Relaxed structures: F-43m ZnTe(100) on P4/nmm BiOCl(001)

4 cells of ZnTe(100) on 5 of BiOCl(001), with [01-1] along [120]; the film is strained by +1.1% and +1.1% in the plane and −1.3% along its normal. The learned potential PET-MAD placed the film on the substrate, for up to three pairs of terminations. DFT then relaxed up to 6 Å on each side of the interface, with the rest of the substrate held and the rest of the film rigid, and the same atoms of each slab alone.

The interface (30 Bi, 30 Cl, 30 O, 24 Te and 24 Zn atoms), relaxed in r2SCAN+rVV10:
138
Lattice="3.8929 7.7858 0 -7.7858 3.8929 0 0 0 51.84" pbc="T T F"
Cl -5.84 3.897 6.748
Cl -1.947 3.897 6.748
Cl 1.946 3.897 6.748
Cl -1.947 7.79 6.748
Cl 1.946 7.79 6.748
Bi -0.005 1.946 8.124
Bi -3.898 5.839 8.124
Bi -0.005 5.839 8.124
Bi -3.898 9.732 8.124
Bi -0.005 9.732 8.124
O -0.001 0.004 9.379
O -1.948 1.949 9.377
O -3.894 3.897 9.379
O -0.001 3.897 9.379
O -5.841 5.842 9.377
O -1.948 5.842 9.377
O 1.945 5.842 9.377
O -3.894 7.79 9.379
O -0.001 7.79 9.379
O -1.948 9.735 9.377
Bi -5.841 3.898 10.627
Bi -1.949 3.898 10.627
Bi 1.944 3.898 10.627
Bi -1.949 7.79 10.627
Bi 1.944 7.79 10.627
Cl -3.893 1.946 11.966
Cl 0 1.947 11.966
Cl -3.893 5.839 11.966
Cl 0 5.839 11.966
Cl -3.893 9.732 11.966
Cl -5.839 3.893 14.141
Cl -1.947 3.893 14.141
Cl 1.947 3.893 14.141
Cl -1.947 7.786 14.141
Cl 1.947 7.786 14.141
Bi -3.893 1.946 15.472
Bi 0 1.947 15.472
Bi -3.893 5.839 15.472
Bi 0 5.839 15.472
Bi -3.893 9.732 15.472
O 0 0 16.73
O -1.947 1.946 16.73
O -3.893 3.893 16.73
O 0 3.893 16.73
O -5.839 5.839 16.73
O -1.947 5.839 16.73
O 1.947 5.839 16.73
O -3.893 7.786 16.73
O 0 7.786 16.73
O -1.946 9.732 16.73
Bi -5.839 3.893 17.988
Bi -1.947 3.893 17.988
Bi 1.947 3.893 17.988
Bi -1.947 7.786 17.988
Bi 1.947 7.786 17.988
Cl -3.893 1.946 19.318
Cl 0 1.947 19.318
Cl -3.893 5.839 19.318
Cl 0 5.839 19.318
Cl -3.893 9.732 19.318
Cl -5.839 3.893 21.493
Cl -1.947 3.893 21.493
Cl 1.947 3.893 21.493
Cl -1.947 7.786 21.493
Cl 1.947 7.786 21.493
Bi -0.007 1.95 22.819
Bi -3.885 5.837 22.82
Bi -0.002 5.85 22.831
Bi -3.893 9.733 22.819
Bi 0.003 9.723 22.831
O -5.839 5.839 24.049
O -1.95 1.94 24.079
O -3.886 3.891 24.065
O -0.007 3.897 24.064
O -1.942 5.847 24.079
O 1.942 5.841 24.074
O -3.889 7.794 24.065
O 0 7.786 24.095
O 3.889 7.778 24.064
O -1.942 9.73 24.074
Bi -5.843 3.899 25.307
Bi -1.947 3.893 25.325
Bi -5.836 7.78 25.308
Bi -1.962 7.791 25.339
Bi 1.962 7.781 25.339
Cl 0.016 1.9 26.589
Cl -3.914 5.887 26.591
Cl -3.861 1.996 26.735
Cl -0.025 5.793 26.736
Cl -3.892 9.73 26.665
Zn -4.757 2.83 29.722
Zn 0.939 4.965 29.724
Te 2.115 7.114 29.922
Te -2.048 8.47 29.922
Te -0.073 2.748 30.041
Te -3.738 5.043 30.04
Zn 0.035 7.791 31.498
Zn -3.858 9.739 31.481
Zn -1.907 3.896 31.609
Zn -5.798 5.843 31.567
Te -6.772 3.874 33.045
Te -4.831 7.815 33.045
Te -2.905 1.933 33.064
Te -0.913 5.862 33.064
Zn -0.935 0.978 34.557
Zn -4.828 2.924 34.557
Zn 1.011 4.871 34.557
Zn -2.882 6.817 34.557
Te 0.038 2.924 36.058
Te -3.855 4.871 36.058
Te 1.984 6.817 36.058
Te -1.909 8.764 36.058
Zn -1.909 3.897 37.56
Zn -5.802 5.844 37.56
Zn 0.038 7.79 37.56
Zn -3.855 9.737 37.56
Te -2.882 1.951 39.061
Te -6.775 3.897 39.061
Te -0.935 5.844 39.061
Te -4.828 7.79 39.061
Zn -0.935 0.978 40.563
Zn -4.828 2.924 40.563
Zn 1.011 4.871 40.563
Zn -2.882 6.817 40.563
Te 0.03 2.914 42.064
Te -3.852 4.884 42.065
Te 1.987 6.83 42.065
Te -1.917 8.754 42.064
Zn -1.91 3.9 43.584
Zn -5.805 5.846 43.586
Zn 0.035 7.792 43.586
Zn -3.857 9.739 43.584
Zn -0.946 0.981 45.204
Te -3.125 2.075 45.156
Te -6.548 3.785 45.159
Te -0.709 5.732 45.159
Zn -2.892 6.821 45.204
Te -5.072 7.915 45.156

The strained slab of F-43m ZnTe(100) alone (24 Te and 24 Zn atoms), relaxed in r2SCAN+rVV10:
48
Lattice="3.8929 7.7858 0 -7.7858 3.8929 0 0 0 28.8" pbc="T T F"
Zn -4.827 2.93 6.737
Zn 1.013 4.877 6.74
Te -0.081 2.688 6.798
Te -3.732 5.119 6.796
Te 2.107 7.065 6.798
Te -2.028 8.528 6.796
Zn -1.908 3.902 8.364
Zn -5.8 5.848 8.364
Zn 0.038 7.795 8.364
Zn -3.854 9.741 8.364
Te -2.893 1.962 9.893
Te -6.762 3.896 9.893
Te -0.922 5.842 9.893
Te -4.84 7.801 9.893
Zn -0.935 0.981 11.394
Zn -4.828 2.927 11.394
Zn 1.011 4.873 11.394
Zn -2.882 6.82 11.394
Te 0.038 2.927 12.895
Te -3.855 4.873 12.895
Te 1.984 6.82 12.895
Te -1.909 8.766 12.895
Zn -1.909 3.9 14.397
Zn -5.802 5.847 14.397
Zn 0.038 7.793 14.397
Zn -3.855 9.74 14.397
Te -2.882 1.954 15.899
Te -6.775 3.9 15.899
Te -0.935 5.847 15.899
Te -4.828 7.793 15.899
Zn -0.935 0.981 17.4
Zn -4.828 2.927 17.4
Zn 1.011 4.873 17.4
Zn -2.882 6.82 17.4
Te 0.03 2.917 18.902
Te -3.852 4.887 18.902
Te 1.988 6.833 18.902
Te -1.917 8.756 18.902
Zn -1.91 3.903 20.421
Zn -5.804 5.849 20.423
Zn 0.035 7.795 20.423
Zn -3.856 9.742 20.421
Zn -0.945 0.984 22.042
Te -3.125 2.078 21.993
Te -6.548 3.788 21.996
Te -0.708 5.735 21.996
Zn -2.892 6.824 22.042
Te -5.072 7.917 21.993

The interface (30 Bi, 30 Cl, 30 O, 24 Te and 24 Zn atoms), relaxed in r2SCAN+rVV10:
138
Lattice="3.8929 7.7858 0 -7.7858 3.8929 0 0 0 56" pbc="T T F"
Cl -5.84 3.897 7.17
Cl -1.947 3.897 7.17
Cl 1.946 3.897 7.17
Cl -1.947 7.79 7.17
Cl 1.946 7.79 7.17
Bi -0.005 1.946 8.546
Bi -3.898 5.839 8.546
Bi -0.005 5.839 8.546
Bi -3.898 9.732 8.546
Bi -0.005 9.732 8.546
O -0.001 0.004 9.8
O -1.948 1.949 9.798
O -3.894 3.897 9.8
O -0.001 3.897 9.8
O -5.841 5.842 9.798
O -1.948 5.842 9.798
O 1.945 5.842 9.798
O -3.894 7.79 9.8
O -0.001 7.79 9.8
O -1.948 9.735 9.798
Bi -5.841 3.898 11.048
Bi -1.949 3.898 11.048
Bi 1.944 3.898 11.048
Bi -1.949 7.79 11.048
Bi 1.944 7.79 11.048
Cl -3.893 1.946 12.388
Cl 0 1.947 12.388
Cl -3.893 5.839 12.388
Cl 0 5.839 12.388
Cl -3.893 9.732 12.388
Cl -5.839 3.893 14.563
Cl -1.947 3.893 14.563
Cl 1.947 3.893 14.563
Cl -1.947 7.786 14.563
Cl 1.947 7.786 14.563
Bi -3.893 1.946 15.893
Bi 0 1.947 15.893
Bi -3.893 5.839 15.893
Bi 0 5.839 15.893
Bi -3.893 9.732 15.893
O 0 0 17.151
O -1.947 1.946 17.151
O -3.893 3.893 17.151
O 0 3.893 17.151
O -5.839 5.839 17.151
O -1.947 5.839 17.151
O 1.947 5.839 17.151
O -3.893 7.786 17.151
O 0 7.786 17.151
O -1.946 9.732 17.151
Bi -5.839 3.893 18.409
Bi -1.947 3.893 18.409
Bi 1.947 3.893 18.409
Bi -1.947 7.786 18.409
Bi 1.947 7.786 18.409
Cl -3.893 1.946 19.74
Cl 0 1.947 19.74
Cl -3.893 5.839 19.74
Cl 0 5.839 19.74
Cl -3.893 9.732 19.74
Cl -5.839 3.893 21.915
Cl -1.947 3.893 21.915
Cl 1.947 3.893 21.915
Cl -1.947 7.786 21.915
Cl 1.947 7.786 21.915
Bi -3.891 1.947 23.248
Bi -0.005 1.945 23.248
Bi -3.897 5.84 23.247
Bi -0.003 5.84 23.248
Bi -3.894 9.729 23.247
O -1.947 1.944 24.5
O -3.89 3.89 24.489
O 0.003 3.894 24.502
O -5.841 5.843 24.492
O -1.944 5.837 24.5
O 1.942 5.842 24.505
O -3.896 7.785 24.5
O -0.005 7.784 24.503
O 3.884 7.786 24.494
O -1.95 9.728 24.491
Bi -5.843 3.891 25.748
Bi -1.954 3.898 25.75
Bi 1.937 3.889 25.748
Bi -1.945 7.79 25.746
Bi 1.951 7.779 25.753
Cl 0.036 1.938 27.108
Cl -3.88 5.794 27.079
Cl -0.002 5.841 27.135
Cl -0.045 9.746 27.097
Cl -3.898 9.767 27.102
Te -2.061 1.706 30.221
Te -4.043 7.568 30.255
Zn -0.632 1.04 32.144
Zn -3.503 2.389 32.13
Zn -2.627 6.822 32.155
Zn -5.434 8.312 32.172
Te 0.856 2.713 33.535
Te -3.058 4.607 33.52
Te 2.799 6.62 33.539
Te -1.116 8.514 33.523
Zn -1.095 3.682 35.047
Zn -5 5.587 35.044
Zn 0.826 7.543 35.049
Zn -3.041 9.524 35.047
Te -2.077 1.718 36.548
Te -5.97 3.665 36.548
Te -0.131 5.611 36.548
Te -4.024 7.557 36.548
Zn -0.131 0.745 38.05
Zn -4.024 2.691 38.05
Zn 1.816 4.638 38.05
Zn -2.077 6.584 38.05
Te 0.843 2.691 39.551
Te -3.05 4.638 39.551
Te 2.789 6.584 39.551
Te -1.104 8.531 39.551
Zn -1.104 3.664 41.053
Zn -4.997 5.611 41.053
Zn 0.843 7.557 41.053
Zn -3.05 9.504 41.053
Te -2.077 1.718 42.554
Te -5.97 3.665 42.554
Te -0.131 5.611 42.554
Te -4.024 7.557 42.554
Zn -0.15 0.755 44.046
Zn -4.005 2.679 44.047
Zn 1.835 4.626 44.047
Zn -2.096 6.594 44.046
Te 0.84 2.692 45.568
Te -3.054 4.639 45.565
Te 2.785 6.586 45.565
Te -1.107 8.532 45.568
Zn -0.846 4.19 46.932
Zn -5.262 5.085 46.934
Zn 0.577 7.031 46.934
Zn -2.792 10.03 46.932
Te -5.985 3.669 48.852
Te -0.146 5.616 48.852

The strained slab of F-43m ZnTe(100) alone (24 Te and 24 Zn atoms), relaxed in r2SCAN+rVV10:
48
Lattice="3.8929 7.7858 0 -7.7858 3.8929 0 0 0 32" pbc="T T F"
Te -2.083 1.707 6.682
Te -4.029 7.546 6.682
Zn -0.66 1.012 8.597
Zn -3.494 2.426 8.595
Zn -2.607 6.848 8.597
Zn -5.439 8.267 8.596
Te 0.842 2.692 9.98
Te -3.05 4.635 9.98
Te 2.79 6.584 9.98
Te -1.105 8.53 9.98
Zn -1.096 3.68 11.499
Zn -5.008 5.588 11.498
Zn 0.831 7.534 11.498
Zn -3.042 9.52 11.499
Te -2.078 1.714 12.998
Te -5.971 3.661 12.998
Te -0.132 5.607 12.998
Te -4.025 7.554 12.998
Zn -0.132 0.741 14.499
Zn -4.025 2.688 14.499
Zn 1.815 4.634 14.499
Zn -2.078 6.58 14.499
Te 0.842 2.688 16.001
Te -3.051 4.634 16.001
Te 2.788 6.58 16.001
Te -1.105 8.527 16.001
Zn -1.105 3.661 17.502
Zn -4.998 5.607 17.502
Zn 0.842 7.554 17.502
Zn -3.051 9.5 17.502
Te -2.078 1.714 19.004
Te -5.971 3.661 19.004
Te -0.132 5.607 19.004
Te -4.025 7.554 19.004
Zn -0.151 0.751 20.496
Zn -4.006 2.676 20.497
Zn 1.834 4.622 20.497
Zn -2.097 6.59 20.496
Te 0.839 2.689 22.017
Te -3.055 4.636 22.014
Te 2.784 6.582 22.014
Te -1.108 8.528 22.017
Zn -0.847 4.187 23.382
Zn -5.263 5.081 23.384
Zn 0.576 7.027 23.384
Zn -2.793 10.026 23.382
Te -5.986 3.666 25.301
Te -0.147 5.612 25.301
